Relaxed surfaces of Sn9Sb6OSe2 (Cm)

Miller indices refer to the conventional cell with roughly a = 8.1 Å, b = 12.4 Å, c = 10.5 Å, beta = 92.7°. A slab's termination, or an adsorbate's site, needn't be the most stable one. Unless it was free, the lattice is the bulk crystal's, which may come from another functional.

A (132) slab (3 O, 18 Sb, 6 Se and 27 Sn atoms), relaxed in RPBE with the first 18 atoms held:
54
Lattice="13.2922 0 0 1.3489 13.8486 0 0 0 21.3495" pbc="T T F"
O 12.458 8.592 10.181
Sb 8.532 8.079 10.637
Sn 5.707 1.421 10.725
Sb 7.847 3.463 10.713
Sn 1.455 5.718 10.723
Sb 3.699 7.651 10.675
Sn 11.215 10.32 10.687
Sn 0.974 1.135 10.771
Sn 6.845 10.65 10.816
Sb 3.095 3.198 10.91
Sn 6.349 6.083 10.887
Se 13.283 12.152 10.934
Sb 4.344 12.382 10.948
Sb 8.824 12.862 10.877
Sn 11.691 6.719 10.976
Sn 2.222 10.359 10.959
Sn 10.051 1.367 11.091
Se 12.23 3.082 11.168
Sn 13.288 3.306 6.214
O 0.856 1.593 6.822
Sn 8.668 8.946 6.82
Se 1.884 4.976 7.107
Sb 5.302 0.993 7.594
Sb 10.851 10.712 7.569
Sn 3.9 8.338 7.732
Sb 5.993 5.526 7.824
Sn 0.05 0.072 7.911
Sb 10.319 1.48 7.852
Sn 8.537 3.979 7.962
Sb 6.133 10.327 8.005
Sn 4.529 12.892 7.996
Sn 9.509 13.337 7.965
Sn 3.905 3.546 8.068
Sn 12.962 8.531 8.053
Se 1.883 10.218 8.084
Sb 9.884 6.612 8.454
O 9.363 1.269 13.407
Sn 4.394 8.289 13.461
Sb 0.795 0.565 13.635
Sn 9.072 7.656 13.632
Sn 13.323 8.114 13.595
Sb 6.864 9.869 13.615
Sb 5.447 1.059 13.7
Sn 3.96 3.69 13.713
Sn 13.283 12.338 13.659
Sn 12.838 3.283 13.751
Sb 1.502 5.436 13.807
Se 11.085 9.551 13.845
Sn 9.57 13.397 13.831
Sn 8.463 3.122 13.869
Sb 5.934 5.805 13.895
Sn 4.792 12.691 13.899
Sb 2.036 10.079 14.299
Se 10.694 4.411 14.715

A (132) slab with H added as an adsorbate (1 H, 3 O, 18 Sb, 6 Se and 27 Sn atoms), relaxed in RPBE with the first 19 atoms held:
55
Lattice="13.2922 0 0 1.3489 13.8486 0 0 0 21.3495" pbc="T T F"
Sn 13.288 3.306 4.964
O 0.856 1.593 5.572
Sn 8.668 8.946 5.57
Se 1.884 4.976 5.857
Sb 5.302 0.993 6.344
Sb 10.851 10.712 6.319
Sn 3.9 8.338 6.482
Sb 10.319 1.48 6.602
Sb 5.993 5.526 6.574
Sn 0.05 0.072 6.661
Sn 8.537 3.979 6.712
Sn 4.529 12.892 6.746
Sn 9.509 13.337 6.715
Sn 3.905 3.546 6.818
Sn 12.962 8.531 6.803
Se 1.883 10.218 6.834
Sb 6.133 10.327 6.755
Sb 9.884 6.612 7.204
O 12.458 8.592 8.931
Sn 5.841 1.43 9.301
Sn 11.046 10.314 9.285
Sb 3.668 7.617 9.391
Sn 0.942 1.151 9.52
Sb 8.524 7.982 9.472
Sn 6.807 10.791 9.53
Sn 10.162 1.192 9.551
Sb 3.111 3.15 9.645
Sb 7.951 3.448 9.629
Sn 6.28 6.016 9.641
Se 13.211 12.145 9.634
Se 12.099 3.205 9.717
Sn 11.814 6.679 9.659
Sn 2.107 10.305 9.702
Sb 4.233 12.373 9.749
Sb 8.891 12.863 9.725
Sn 1.506 5.637 9.771
Sb 5.297 0.959 12.243
Sn 4.282 8.311 12.178
Sn 12.652 3.287 12.334
Sb 6.751 9.911 12.323
Sb 0.673 0.625 12.382
Sn 12.94 8.031 12.386
Sn 13.206 12.342 12.354
Sn 3.731 3.624 12.528
Sn 8.821 7.589 12.548
Sb 5.743 5.757 12.639
O 8.946 1.079 12.727
Sn 8.158 3.166 12.718
Sb 1.286 5.446 12.746
Sn 4.706 12.633 12.679
Sn 9.04 13.055 12.761
Sb 1.775 9.964 12.969
H 9.791 1.011 13.206
Se 10.838 9.209 13.385
Se 10.505 4.176 13.546

A (132) slab with OH added as an adsorbate (1 H, 4 O, 18 Sb, 6 Se and 27 Sn atoms), relaxed in RPBE with the first 35 atoms held:
56
Lattice="13.2922 0 0 1.3489 13.8486 0 0 0 21.3495" pbc="T T F"
Se 10.694 4.411 5.384
Sb 2.036 10.079 5.8
Sn 8.463 3.122 6.23
Sb 5.934 5.805 6.205
Sn 4.792 12.691 6.2
Sn 12.838 3.283 6.349
Sb 1.502 5.436 6.292
Se 11.085 9.551 6.255
Sn 9.57 13.397 6.269
Sb 5.447 1.059 6.399
Sn 3.96 3.69 6.387
Sn 13.283 12.338 6.441
Sb 0.795 0.565 6.464
Sn 9.072 7.656 6.467
Sn 13.323 8.114 6.504
Sb 6.864 9.869 6.484
Sn 4.394 8.289 6.639
O 9.363 1.269 6.692
Se 12.23 3.082 8.931
Sn 10.051 1.367 9.009
Sn 11.691 6.719 9.124
Sn 2.222 10.359 9.141
Sb 3.095 3.198 9.189
Sn 6.349 6.083 9.213
Se 13.283 12.152 9.165
Sb 4.344 12.382 9.151
Sb 8.824 12.862 9.222
Sn 0.974 1.135 9.329
Sn 6.845 10.65 9.284
Sn 5.707 1.421 9.375
Sb 7.847 3.463 9.387
Sn 1.455 5.718 9.377
Sb 3.699 7.651 9.425
Sn 11.215 10.32 9.413
Sb 8.532 8.079 9.462
O 12.479 8.601 9.9
Sb 9.851 6.64 11.669
Sn 12.827 8.578 12.045
Se 1.849 10.106 12.009
Sn 5.293 12.748 11.96
Sn 3.762 3.545 12.087
Sn 8.414 4.035 12.134
Sb 6.264 9.989 12.1
Sn 9.525 13.37 12.081
Sn 0.099 0.357 12.284
Sb 10.156 1.643 12.346
Sb 5.89 5.527 12.268
Sn 3.824 8.204 12.413
Sb 5.619 1.086 12.696
Se 1.798 5.382 12.685
Sb 10.914 10.829 12.748
H 2.949 12.091 12.861
O 3.325 13.005 12.86
O 0.899 2.057 13.051
Sn 8.781 8.921 13.472
Sn 13.223 3.727 13.636

A (132) slab with OH added as an adsorbate (1 H, 4 O, 18 Sb, 6 Se and 27 Sn atoms), relaxed in RPBE with the first 35 atoms held:
56
Lattice="13.2922 0 0 1.3489 13.8486 0 0 0 21.3495" pbc="T T F"
Se 10.694 4.411 5.384
Sb 2.036 10.079 5.8
Sn 8.463 3.122 6.23
Sb 5.934 5.805 6.205
Sn 4.792 12.691 6.2
Sn 12.838 3.283 6.349
Sb 1.502 5.436 6.292
Se 11.085 9.551 6.255
Sn 9.57 13.397 6.269
Sb 5.447 1.059 6.399
Sn 3.96 3.69 6.387
Sn 13.283 12.338 6.441
Sb 0.795 0.565 6.464
Sn 9.072 7.656 6.467
Sn 13.323 8.114 6.504
Sb 6.864 9.869 6.484
Sn 4.394 8.289 6.639
O 9.363 1.269 6.692
Se 12.23 3.082 8.931
Sn 10.051 1.367 9.009
Sn 11.691 6.719 9.124
Sn 2.222 10.359 9.141
Sb 3.095 3.198 9.189
Sn 6.349 6.083 9.213
Se 13.283 12.152 9.165
Sb 4.344 12.382 9.151
Sb 8.824 12.862 9.222
Sn 0.974 1.135 9.329
Sn 6.845 10.65 9.284
Sn 5.707 1.421 9.375
Sb 7.847 3.463 9.387
Sn 1.455 5.718 9.377
Sb 3.699 7.651 9.425
Sn 11.215 10.32 9.413
Sb 8.532 8.079 9.462
O 12.496 8.583 9.938
O 0.805 6.695 11.7
Sb 9.921 6.741 11.683
Se 1.928 10.24 12.008
Sn 9.427 13.443 12.049
Sn 13.229 0.141 12.145
Sn 4.078 3.425 12.081
Sn 8.622 4.1 12.074
Sn 13.008 8.494 12.056
Sb 6.105 10.27 12.08
Sn 4.483 12.814 12.113
Sb 6.067 5.518 12.271
Sb 10.174 1.552 12.369
Sn 3.86 8.321 12.363
H 1.138 6.237 12.499
Sb 5.339 0.811 12.605
Sb 10.726 10.928 12.658
O 0.827 1.66 13.153
Sn 8.61 9.054 13.345
Se 2.651 4.534 14.045
Sn 0.523 3.077 14.536

A (132) slab (3 O, 18 Sb, 6 Se and 27 Sn atoms), relaxed in RPBE with the first 35 atoms held:
54
Lattice="13.2922 0 0 1.3489 13.8486 0 0 0 21.3495" pbc="T T F"
Se 10.694 4.411 5.384
Sb 2.036 10.079 5.8
Sn 8.463 3.122 6.23
Sb 5.934 5.805 6.205
Sn 4.792 12.691 6.2
Sn 12.838 3.283 6.349
Sb 1.502 5.436 6.292
Se 11.085 9.551 6.255
Sn 9.57 13.397 6.269
Sb 5.447 1.059 6.399
Sn 3.96 3.69 6.387
Sn 13.283 12.338 6.441
Sb 0.795 0.565 6.464
Sn 9.072 7.656 6.467
Sn 13.323 8.114 6.504
Sb 6.864 9.869 6.484
Sn 4.394 8.289 6.639
O 9.363 1.269 6.692
Se 12.23 3.082 8.931
Sn 10.051 1.367 9.009
Sn 11.691 6.719 9.124
Sn 2.222 10.359 9.141
Sb 3.095 3.198 9.189
Sn 6.349 6.083 9.213
Se 13.283 12.152 9.165
Sb 4.344 12.382 9.151
Sb 8.824 12.862 9.222
Sn 0.974 1.135 9.329
Sn 6.845 10.65 9.284
Sn 5.707 1.421 9.375
Sb 7.847 3.463 9.387
Sn 1.455 5.718 9.377
Sb 3.699 7.651 9.425
Sn 11.215 10.32 9.413
Sb 8.532 8.079 9.462
O 12.496 8.593 9.894
Sb 9.897 6.616 11.642
Sn 3.919 3.538 12.026
Sn 12.962 8.536 12.03
Se 1.881 10.22 12.012
Sn 8.552 3.985 12.125
Sb 6.114 10.34 12.09
Sn 4.523 12.904 12.1
Sn 9.507 13.332 12.124
Sn 0.066 0.079 12.194
Sb 10.308 1.483 12.258
Sb 6.007 5.517 12.274
Sn 3.889 8.343 12.368
Sb 5.302 0.983 12.514
Sb 10.862 10.716 12.552
Se 1.927 4.981 13.029
Sn 8.666 8.955 13.25
O 0.865 1.605 13.278
Sn 13.319 3.323 13.901
